Relaxed point defects in Cd2Nb2O7 (Fd-3m)

Each is one defect in a periodic cell, named by the atoms that it adds and removes. Nearby atoms may have rearranged, and its site needn't be the most stable one. Unless it was free, the lattice is the bulk crystal's, which may come from another functional.

Nb in place of one Cd atom (Cd15Nb17O56, charge +3), loosely relaxed in r2SCAN:
88
Lattice="0 10.3888 0 -10.3888 0 0 0 0 10.3888" pbc="T T T"
Nb -2.643 2.611 0.036
Nb -10.364 5.17 0.021
Cd -2.65 7.685 0.119
Nb -5.114 10.361 0.12
Nb -0.393 0.049 0.38
O -1.447 3.979 0.713
O -6.712 9.247 0.712
O -5.998 1.441 1.041
O -4.083 3.334 1.002
O -9.513 8.835 0.952
O -9.308 1.164 1.12
O -0.862 6.613 1.217
O -1.74 1.286 1.358
O -4.039 6.441 1.355
O -9.298 4.489 1.456
O -7.666 6.839 1.523
O -4.076 9.597 1.568
O -6.638 4.084 1.716
O -1.396 9.32 1.752
Nb -5.354 2.725 2.532
Nb -10.365 7.762 2.513
Cd -2.677 5.203 2.604
Cd -7.794 10.374 2.604
Cd -0.037 2.69 2.672
Nb -7.837 5.285 2.691
Cd -5.255 7.763 2.676
Nb -2.714 0.032 2.861
O -3.887 1.511 3.066
O -9.369 6.482 3.487
O -6.638 1.88 3.644
O -4.579 4.073 3.633
O -9.677 9.264 3.645
O -1.479 7.52 3.687
O -1.359 3.969 3.906
O -6.542 6.001 3.907
O -6.529 9.072 3.915
O -8.552 4.011 3.997
O -1.41 0.747 4.079
O -3.461 9.315 4.237
O -9.234 1.424 4.382
O -3.931 6.601 4.489
Nb -7.887 2.571 5.195
Cd -2.528 2.613 5.242
Nb -10.308 10.263 5.201
Cd -10.356 5.168 5.253
Nb -5.181 5.174 5.263
Cd -7.695 7.75 5.304
Nb -2.604 7.76 5.259
Cd -5.27 10.351 5.274
O -6.411 3.8 5.763
O -1.089 8.936 6.017
O -6.95 1.226 6.308
O -3.761 4.391 6.295
O -1.805 6.322 6.319
O -8.821 9.706 6.251
O -3.846 1.276 6.465
O -8.961 3.211 6.624
O -5.884 6.38 6.583
O -9.032 6.459 6.552
O -0.616 1.125 6.673
O -3.634 8.428 6.82
O -1.121 3.815 7.034
O -6.339 8.952 7.027
Cd -5.155 2.555 7.707
Nb -7.655 0.049 7.766
Cd -7.785 5.149 7.804
Nb -2.517 5.153 7.761
Cd -10.316 7.774 7.838
Cd -2.56 10.381 7.778
Nb -10.385 2.491 7.877
Nb -5.143 7.758 7.911
O -8.768 1.393 8.521
O -4.005 6.134 8.484
O -3.049 3.52 8.79
O -8.539 9.028 8.816
O -6.157 0.511 8.856
O -6.449 3.842 8.985
O -1.339 5.978 9.032
O -9.649 3.879 9.17
O -6.506 7.039 9.252
O -1.121 9.323 9.31
O -0.935 1.645 9.411
O -4.398 8.773 9.392
O -3.638 1.008 9.743
O -9.177 6.524 9.67
Cd -7.779 2.59 10.313
Cd -5.251 5.18 10.334
Nb -7.876 7.918 10.296

One interstitial H atom (Cd16HNb16O56, charge +1), loosely relaxed in r2SCAN:
89
Lattice="0 10.3888 0 -10.3888 0 0 0 0 10.3888" pbc="T T T"
Nb -5.254 0.031 0.011
Nb -7.934 7.832 0.022
Cd -2.701 7.789 0.017
Cd -0.183 10.287 0.003
Nb -2.552 2.503 0.075
Nb -0.024 5.154 0.073
H -8.174 0.432 0.502
O -6.779 9.43 0.635
O -0.967 3.634 0.809
O -8.766 1.068 0.941
O -5.773 1.61 0.977
O -8.743 4.565 1.069
O -9.29 8.602 1.202
O -3.878 6.465 1.346
O -6.995 6.76 1.289
O -1.695 1.111 1.413
O -4.083 9.59 1.367
O -3.579 3.224 1.509
O -0.595 6.271 1.533
O -6.228 4.166 1.812
O -1.532 8.866 1.883
Nb -5.264 2.703 2.592
Nb -7.801 5.298 2.599
Cd -5.199 7.758 2.622
Nb -0.096 7.853 2.647
Cd -2.652 5.172 2.676
Nb -2.748 10.371 2.656
Cd -0.277 2.55 2.772
Cd -7.85 10.357 2.804
O -4.133 1.124 3.288
O -8.898 6.698 3.288
O -6.716 1.942 3.576
O -8.544 4.001 3.764
O -6.333 5.931 3.823
O -9.699 9.213 3.806
O -3.306 8.966 3.948
O -6.461 9.062 3.924
O -1.528 0.712 4.045
O -4.436 3.741 4.017
O -1.384 3.961 4.03
O -1.142 7.048 4.085
O -9.296 1.408 4.23
O -3.749 6.312 4.546
Nb -7.959 2.558 5.124
Nb -5.267 5.135 5.238
Cd -7.829 7.85 5.203
Cd -5.207 10.384 5.219
Cd -2.651 2.641 5.305
Cd -0.039 5.216 5.281
Nb -2.631 7.691 5.261
Nb -0.12 10.377 5.256
O -6.594 3.877 5.801
O -1.259 9.035 5.991
O -7.055 1.262 6.197
O -9.198 3.379 6.325
O -8.986 9.741 6.333
O -3.886 1.254 6.521
O -9.086 6.535 6.492
O -5.88 6.451 6.511
O -0.624 1.288 6.564
O -3.966 4.377 6.62
O -3.839 8.458 6.575
O -1.838 6.462 6.669
O -6.455 9.1 6.96
O -1.365 3.85 7.123
Cd -5.199 2.59 7.744
Nb -7.796 0.061 7.751
Cd -7.803 5.261 7.773
Cd -0.033 7.743 7.821
Nb -5.289 7.85 7.828
Cd -2.672 10.304 7.822
Nb -0.022 2.692 7.862
Nb -2.704 5.203 7.874
O -8.806 1.553 8.355
O -4.014 6.405 8.602
O -6.251 0.726 8.805
O -9.56 4.048 8.975
O -6.405 4.006 8.976
O -6.641 7.145 9.033
O -8.574 9.236 9.007
O -1.381 8.995 9.067
O -1.056 1.805 9.214
O -3.236 3.785 9.214
O -4.477 9.01 9.158
O -1.414 5.812 9.297
O -3.627 1.111 9.724
O -9.24 6.64 9.65
Cd -7.714 2.813 10.268
Cd -5.23 5.301 10.383

One interstitial H atom (Cd16HNb16O56, charge -1), loosely relaxed in r2SCAN:
89
Lattice="0 10.3888 0 -10.3888 0 0 0 0 10.3888" pbc="T T T"
Nb -5.222 0.041 0.044
Nb -2.628 2.598 0.032
Nb -10.364 5.176 0.032
Nb -7.782 7.741 0.035
Cd -2.588 7.8 0.019
Cd -10.384 10.388 0.011
O -6.489 9.083 0.739
O -1.296 3.894 0.751
O -9.081 1.308 1.307
O -5.891 1.322 1.337
O -1.849 1.287 1.286
O -3.921 3.297 1.336
O -9.056 4.502 1.316
O -7.083 6.452 1.31
O -3.904 6.48 1.302
O -0.747 6.511 1.271
O -9.095 8.536 1.276
O -3.877 9.634 1.271
O -6.492 3.887 1.618
O -1.294 9.09 1.894
Nb -2.624 0.01 2.604
Cd -0.029 2.593 2.596
Cd -2.592 5.186 2.599
Nb -10.367 7.766 2.601
Cd -5.199 7.795 2.594
Cd -7.791 10.367 2.595
Nb -5.285 2.704 2.703
Nb -7.698 5.083 2.693
O -9.052 6.465 3.246
O -3.922 1.325 3.254
H -6.517 3.873 3.836
O -1.299 0.747 3.892
O -6.472 1.64 3.919
O -8.75 3.905 3.908
O -4.256 3.883 3.924
O -1.308 3.892 3.89
O -6.493 6.131 3.886
O -1.283 7.037 3.897
O -9.634 9.088 3.889
O -6.492 9.084 3.882
O -3.344 9.089 3.897
O -9.063 1.322 4.487
O -3.902 6.47 4.486
Nb -7.711 2.667 5.128
Nb -10.365 0.025 5.176
Cd -2.589 2.601 5.192
Nb -5.25 5.165 5.153
Cd -0.026 5.184 5.192
Cd -7.784 7.806 5.183
Nb -2.595 7.779 5.2
Cd -5.2 10.36 5.193
O -1.282 9.082 5.886
O -6.511 3.923 6.109
O -7.119 1.339 6.482
O -3.909 1.307 6.484
O -0.748 1.274 6.505
O -9.079 3.27 6.464
O -3.926 4.518 6.486
O -9.081 6.484 6.475
O -5.861 6.499 6.461
O -1.855 6.496 6.5
O -3.869 8.535 6.501
O -9.094 9.644 6.493
O -1.307 3.892 7.034
O -6.476 9.113 7.023
Nb -7.798 0.002 7.788
Cd -2.594 0.022 7.795
Nb -10.383 2.6 7.772
Cd -5.209 2.595 7.798
Cd -7.793 5.195 7.8
Nb -2.605 5.192 7.8
Cd -10.371 7.788 7.794
Nb -5.186 7.817 7.803
O -9.112 1.281 8.54
O -3.875 6.521 8.529
O -6.491 0.75 9.085
O -1.313 1.907 9.088
O -9.642 3.899 9.079
O -6.496 3.896 9.07
O -3.35 3.906 9.104
O -1.288 5.894 9.09
O -6.492 7.046 9.074
O -8.478 9.077 9.083
O -4.485 9.113 9.089
O -1.29 9.096 9.083
O -9.1 6.5 9.638
O -3.895 1.297 9.654
Cd -7.799 2.605 10.358
Cd -5.198 5.185 10.367

One interstitial H atom (Cd16HNb16O56, atomic moments summing to 0.8 μB), loosely relaxed in r2SCAN:
89
Lattice="0 10.3888 0 -10.3888 0 0 0 0 10.3888" pbc="T T T"
Nb -5.21 0.039 0.093
Nb -10.366 5.225 0.077
Nb -7.79 7.702 0.097
Cd -2.535 7.873 0.065
Cd -0.008 10.386 0.081
Nb -2.683 2.594 0.167
O -1.332 4.005 0.673
O -6.344 9 0.67
O -0.668 6.662 1.125
O -3.711 9.724 1.142
O -9.034 4.474 1.197
O -7.012 6.392 1.239
O -3.876 6.498 1.248
O -9.061 1.313 1.286
O -5.881 1.274 1.342
O -8.967 8.579 1.325
O -1.804 1.415 1.412
O -3.919 3.349 1.404
O -6.516 3.824 1.662
O -1.183 9.193 1.854
Cd -0.007 2.55 2.631
Cd -2.66 5.184 2.629
Cd -5.189 7.717 2.616
Cd -7.819 10.387 2.644
Nb -7.733 5.09 2.704
Nb -10.381 7.842 2.661
Nb -2.626 10.387 2.671
Nb -5.331 2.678 2.77
O -9.066 6.45 3.144
O -3.962 1.252 3.275
O -8.699 3.826 3.803
O -6.446 5.989 3.813
O -1.307 7.012 3.78
O -3.3 8.972 3.777
O -6.557 1.702 3.911
H -6.541 3.868 3.906
O -1.335 3.871 3.878
O -9.598 9.045 3.939
O -6.474 9.065 3.87
O -1.337 0.685 3.983
O -4.395 3.833 3.985
O -9.133 1.257 4.43
O -3.894 6.42 4.378
Cd -2.639 2.621 5.217
Cd -0.058 5.141 5.205
Nb -2.587 7.728 5.231
Cd -7.778 7.832 5.217
Cd -5.225 10.365 5.21
Nb -7.904 2.543 5.285
Nb -5.153 5.283 5.332
Nb -0.018 10.383 5.289
O -6.629 3.991 5.678
O -1.219 8.939 5.893
O -1.914 6.312 6.329
O -9.213 3.311 6.427
O -9.115 6.49 6.439
O -3.91 8.493 6.363
O -3.891 1.265 6.485
O -5.985 6.562 6.451
O -9.027 9.66 6.491
O -0.729 1.181 6.601
O -7.065 1.411 6.553
O -4.045 4.4 6.597
O -1.437 3.767 7.027
O -6.443 9.185 6.992
Cd -5.172 2.542 7.835
Cd -7.839 5.249 7.805
Cd -10.342 7.763 7.839
Cd -2.607 0.064 7.892
Nb -0.095 2.624 7.911
Nb -2.59 5.176 7.898
Nb -5.203 7.922 7.86
Nb -7.806 10.383 7.886
O -3.845 6.571 8.341
O -9.076 1.337 8.492
O -1.203 5.944 8.948
O -6.507 3.915 9.002
O -9.654 3.964 9.002
O -4.374 9.198 8.994
O -6.436 0.749 9.082
O -6.43 7.09 9.062
O -8.445 9.099 9.116
O -1.246 9.116 9.088
O -1.294 1.883 9.189
O -3.342 3.995 9.205
O -3.89 1.389 9.632
O -9.036 6.524 9.567
Cd -7.797 2.651 10.37
Cd -5.227 5.179 10.385
